Relaxed structures: P42/nmc HfO2(001) on Pnnm FeAs2(010)

6 cells of HfO2(001) on 5 of FeAs2(010), with [1-20] along [10-2]; the film is strained by +1.7% and −3.2% in the plane and +0.6% along its normal. The learned potential PET-MAD placed the film on the substrate, for up to three pairs of terminations. DFT then relaxed up to 6 Å on each side of the interface, with the rest of the substrate held and the rest of the film rigid, and the same atoms of each slab alone.

The interface (80 As, 40 Fe, 42 Hf and 84 O atoms), relaxed in r2SCAN+rVV10:
246
Lattice="-5.7271 5.2411 0 -8.5907 -5.2411 0 0 0 56" pbc="T T F"
As -11.451 -0.95 7.345
As -8.588 -0.95 7.345
As -5.724 -0.95 7.345
As -2.861 -0.95 7.345
As -5.724 4.291 7.345
Fe -10.023 -2.553 8.304
Fe -7.16 -2.553 8.304
Fe -4.296 -2.553 8.304
Fe -7.16 2.688 8.304
Fe -4.296 2.688 8.304
As -8.586 -4.279 8.988
As -11.449 0.962 8.988
As -8.586 0.962 8.988
As -5.722 0.962 8.988
As -2.859 0.962 8.988
As -10.021 -1.678 10.376
As -7.157 -1.678 10.376
As -4.294 -1.678 10.376
As -7.157 3.563 10.376
As -4.294 3.563 10.376
Fe -8.588 -5.236 11.164
Fe -11.451 0.005 11.164
Fe -8.588 0.005 11.164
Fe -5.724 0.005 11.164
Fe -2.861 0.005 11.164
As -10.02 -3.574 11.981
As -7.157 -3.574 11.981
As -10.02 1.667 11.981
As -7.157 1.667 11.981
As -4.293 1.667 11.981
As -11.454 -0.935 13.301
As -8.591 -0.935 13.301
As -5.727 -0.935 13.301
As -2.864 -0.935 13.301
As -5.727 4.306 13.301
Fe -10.023 -2.621 14.119
Fe -7.159 -2.621 14.119
Fe -4.295 -2.621 14.119
Fe -7.159 2.621 14.119
Fe -4.295 2.621 14.119
As -8.591 -4.306 14.937
As -11.454 0.935 14.937
As -8.591 0.935 14.937
As -5.727 0.935 14.937
As -2.864 0.936 14.937
As -10.023 -1.685 16.277
As -7.159 -1.685 16.277
As -4.295 -1.685 16.277
As -7.159 3.556 16.277
As -4.295 3.556 16.277
Fe -11.454 0 17.095
Fe -8.591 0 17.095
Fe -5.727 0 17.095
Fe -2.864 0 17.095
Fe 0 0 17.095
As -10.022 -3.556 17.913
As -7.159 -3.556 17.913
As -10.022 1.685 17.913
As -7.159 1.685 17.913
As -4.295 1.685 17.913
As -11.454 -0.935 19.253
As -8.591 -0.935 19.253
As -5.727 -0.935 19.253
As -2.864 -0.935 19.253
As -5.727 4.306 19.253
Fe -10.023 -2.621 20.071
Fe -7.159 -2.621 20.071
Fe -4.295 -2.621 20.071
Fe -7.159 2.621 20.071
Fe -4.295 2.621 20.071
As -8.591 -4.306 20.889
As -11.454 0.935 20.889
As -8.591 0.935 20.889
As -5.727 0.935 20.889
As -2.864 0.936 20.889
As -10.023 -1.685 22.229
As -7.159 -1.685 22.229
As -4.295 -1.685 22.229
As -7.159 3.556 22.229
As -4.295 3.556 22.229
Fe -11.454 0 23.047
Fe -8.591 0 23.047
Fe -5.727 0 23.047
Fe -2.864 0 23.047
Fe 0 0 23.047
As -10.022 -3.556 23.865
As -7.159 -3.556 23.865
As -10.022 1.685 23.865
As -7.159 1.685 23.865
As -4.295 1.685 23.865
As -11.449 -0.962 25.189
As -8.576 -0.966 25.176
As -5.729 -0.951 25.196
As -2.865 -0.926 25.209
As -5.744 4.29 25.19
Fe -7.144 -2.661 26.04
Fe -10.014 -2.622 26.011
Fe -10.012 2.625 26.033
Fe -7.176 2.631 26.031
Fe -4.302 2.648 26.015
As -8.649 -4.343 26.828
As -11.404 0.896 26.825
As -8.546 0.915 26.8
As -5.731 0.952 26.81
As -2.895 0.972 26.845
As -9.927 -1.655 28.119
As -7.131 -1.658 28.133
As -4.272 -1.548 28.133
As -7.23 3.581 28.211
As -4.335 3.687 28.172
Fe -8.467 0.004 28.924
Fe -5.74 0.035 28.951
Fe -0.228 0.015 29.02
Fe -2.962 0.185 29.033
Fe -11.226 -0.095 29.111
As -7.109 -3.755 29.403
As -9.912 1.63 29.462
As -9.996 -3.455 29.678
As -4.486 1.843 29.674
As -7.193 1.647 29.857
O -11.316 -1.203 30.939
O -5.641 -0.586 30.89
O -5.968 4.396 30.966
O -7.344 -2.93 31.156
O -2.938 0.158 31.165
O -10.016 2.146 31.236
Hf -2.915 2.237 31.877
Hf -8.488 -4.446 32.036
Hf -4.042 -1.192 32.024
Hf -7.237 -1.085 31.978
Hf -10.663 0.308 32.078
Hf -6.357 2.837 32.181
O -8.821 -0.101 32.744
O -12.494 0.492 33.041
O -4.56 2.557 32.995
O -10.024 -3.727 33.103
O -8.154 3.16 33.08
O -5.681 -1.31 33.311
O -6.708 1.104 33.497
O -7.879 -2.425 33.621
O -11.02 -1.438 33.57
O -6.022 4.482 33.619
O -3.627 0.143 33.669
O -10.328 1.606 33.755
Hf -8.518 1.309 34.52
Hf -12.819 -1.259 34.607
Hf -6.226 -3.018 34.71
Hf -9.552 -2.233 34.718
Hf -1.997 -0.463 34.708
Hf -5.288 0.399 34.766
O -9.046 -0.397 35.58
O -4.771 2.226 35.632
O -12.493 0.461 35.682
O -1.497 1.302 35.697
O -8.196 3.041 35.664
O -5.795 -1.298 35.783
O -7.954 -2.608 36.243
O -11.236 -1.73 36.196
O -3.626 0.005 36.246
O -6.941 0.894 36.193
O -6.052 4.371 36.23
O -10.367 1.766 36.284
Hf -8.407 -4.356 37.239
Hf -4.111 -1.736 37.239
Hf -7.452 -0.862 37.239
Hf -10.793 0.011 37.239
Hf -3.157 1.758 37.239
Hf -6.498 2.632 37.239
O -5.782 -1.299 38.313
O -9.123 -0.425 38.313
O -12.464 0.448 38.313
O -1.487 1.322 38.313
O -4.827 2.195 38.313
O -8.168 3.069 38.313
O -7.929 -2.609 38.789
O -11.27 -1.735 38.789
O -3.634 0.012 38.789
O -6.974 0.885 38.789
O -10.315 1.759 38.789
O -6.02 4.379 38.789
Hf -6.259 -3.047 39.864
Hf -9.6 -2.173 39.864
Hf -1.964 -0.426 39.864
Hf -5.305 0.447 39.864
Hf -8.646 1.321 39.864
Hf -4.35 3.941 39.864
O -5.78 -1.3 40.88
O -9.121 -0.426 40.88
O -12.462 0.447 40.88
O -1.485 1.321 40.88
O -4.826 2.194 40.88
O -8.167 3.068 40.88
O -7.929 -2.609 41.407
O -11.27 -1.736 41.407
O -3.634 0.011 41.407
O -6.975 0.885 41.407
O -10.315 1.758 41.407
O -6.02 4.379 41.407
Hf -8.407 -4.356 42.422
Hf -4.111 -1.736 42.422
Hf -7.452 -0.862 42.422
Hf -10.793 0.011 42.422
Hf -3.157 1.758 42.422
Hf -6.498 2.632 42.422
O -5.779 -1.289 43.474
O -9.12 -0.415 43.474
O -12.461 0.458 43.474
O -1.484 1.332 43.474
O -4.825 2.205 43.474
O -8.165 3.079 43.474
O -7.926 -2.602 44.043
O -11.267 -1.729 44.043
O -3.631 0.018 44.043
O -6.972 0.892 44.043
O -10.313 1.765 44.043
O -6.017 4.386 44.043
Hf -6.263 -3.06 45.086
Hf -9.604 -2.187 45.086
Hf -1.968 -0.439 45.086
Hf -5.309 0.434 45.086
Hf -8.65 1.308 45.086
Hf -4.354 3.928 45.086
O -5.771 -1.314 46.035
O -9.112 -0.441 46.035
O -12.453 0.433 46.035
O -1.476 1.306 46.035
O -4.817 2.18 46.035
O -8.158 3.053 46.035
O -7.917 -2.626 46.769
O -11.258 -1.752 46.769
O -3.622 -0.005 46.769
O -6.963 0.868 46.769
O -10.303 1.742 46.769
O -6.008 4.362 46.769
Hf -8.399 -4.372 47.678
Hf -4.103 -1.752 47.678
Hf -7.444 -0.878 47.678
Hf -10.785 -0.005 47.678
Hf -3.149 1.742 47.678
Hf -6.49 2.616 47.678
O -5.773 -1.316 48.674
O -9.114 -0.443 48.674
O -12.455 0.431 48.674
O -1.478 1.304 48.674
O -4.819 2.178 48.674
O -8.159 3.051 48.674

The strained slab of P42/nmc HfO2(001) alone (42 Hf and 84 O atoms), relaxed in r2SCAN+rVV10:
126
Lattice="-5.7271 5.2411 0 -8.5907 -5.2411 0 0 0 30.72" pbc="T T F"
O -4.207 -2.534 6.542
O -10.888 -0.787 6.542
O -3.25 0.96 6.542
O -7.748 -2.552 6.565
O -6.792 0.942 6.564
O -5.84 4.436 6.565
Hf -11.349 -2.511 7.424
Hf -3.713 -0.764 7.424
Hf -10.396 0.983 7.423
Hf -8.246 -4.335 7.469
Hf -7.29 -0.841 7.469
Hf -6.336 2.653 7.469
O -9.775 -3.365 8.359
O -5.493 -0.751 8.39
O -8.82 0.129 8.357
O -12.176 0.996 8.39
O -4.539 2.744 8.389
O -7.867 3.621 8.359
O -11.041 -1.397 9.238
O -3.405 0.35 9.238
O -10.088 2.096 9.238
O -7.632 -2.027 9.267
O -6.678 1.467 9.267
O -5.724 4.96 9.266
Hf -6.127 -3.03 10.212
Hf -9.445 -2.161 10.203
Hf -12.808 -1.283 10.211
Hf -1.809 -0.414 10.203
Hf -5.172 0.464 10.212
Hf -8.49 1.333 10.202
O -9.94 -3.882 11.173
O -5.628 -1.266 11.184
O -8.984 -0.387 11.173
O -12.31 0.481 11.183
O -4.673 2.228 11.183
O -8.031 3.106 11.173
O -7.794 -2.602 11.765
O -11.126 -1.719 11.773
O -3.491 0.028 11.773
O -6.838 0.892 11.765
O -10.173 1.775 11.773
O -5.884 4.386 11.765
Hf -8.265 -4.343 12.762
Hf -3.97 -1.723 12.762
Hf -7.311 -0.849 12.762
Hf -10.652 0.024 12.762
Hf -3.015 1.771 12.762
Hf -6.356 2.645 12.762
O -9.936 -3.906 13.836
O -5.641 -1.286 13.836
O -8.981 -0.412 13.836
O -12.322 0.461 13.836
O -4.686 2.208 13.836
O -8.027 3.082 13.836
O -7.787 -2.596 14.312
O -11.128 -1.722 14.312
O -3.492 0.025 14.312
O -6.833 0.898 14.312
O -10.174 1.772 14.312
O -5.878 4.392 14.312
Hf -6.118 -3.034 15.387
Hf -9.459 -2.16 15.387
Hf -12.799 -1.287 15.387
Hf -1.823 -0.413 15.387
Hf -5.163 0.46 15.387
Hf -8.504 1.334 15.387
O -9.934 -3.907 16.403
O -5.639 -1.287 16.403
O -8.98 -0.413 16.403
O -12.321 0.46 16.403
O -4.685 2.207 16.403
O -8.025 3.081 16.403
O -7.788 -2.596 16.93
O -11.129 -1.723 16.93
O -3.492 0.024 16.93
O -6.833 0.898 16.93
O -10.174 1.771 16.93
O -5.879 4.392 16.93
Hf -8.265 -4.343 17.945
Hf -3.97 -1.723 17.945
Hf -7.311 -0.849 17.945
Hf -10.652 0.024 17.945
Hf -3.015 1.771 17.945
Hf -6.356 2.645 17.945
O -9.933 -3.896 18.998
O -5.638 -1.276 18.998
O -8.979 -0.402 18.998
O -12.319 0.471 18.998
O -4.683 2.219 18.998
O -8.024 3.092 18.998
O -7.785 -2.589 19.567
O -11.126 -1.716 19.567
O -3.49 0.031 19.567
O -6.83 0.905 19.567
O -10.171 1.778 19.567
O -5.876 4.399 19.567
Hf -6.122 -3.047 20.609
Hf -9.463 -2.173 20.609
Hf -12.804 -1.3 20.609
Hf -1.827 -0.426 20.609
Hf -5.168 0.447 20.609
Hf -8.508 1.321 20.609
O -9.925 -3.922 21.559
O -5.63 -1.301 21.559
O -8.971 -0.428 21.559
O -12.312 0.446 21.559
O -4.675 2.193 21.559
O -8.016 3.066 21.559
O -7.776 -2.613 22.292
O -11.116 -1.739 22.292
O -3.48 0.008 22.292
O -6.821 0.881 22.292
O -10.162 1.755 22.292
O -5.867 4.375 22.292
Hf -8.257 -4.359 23.201
Hf -3.962 -1.739 23.201
Hf -7.303 -0.865 23.201
Hf -10.644 0.008 23.201
Hf -3.007 1.755 23.201
Hf -6.348 2.629 23.201
O -9.927 -3.924 24.197
O -5.632 -1.303 24.197
O -8.973 -0.43 24.197
O -12.313 0.444 24.197
O -4.677 2.191 24.197
O -8.018 3.064 24.197
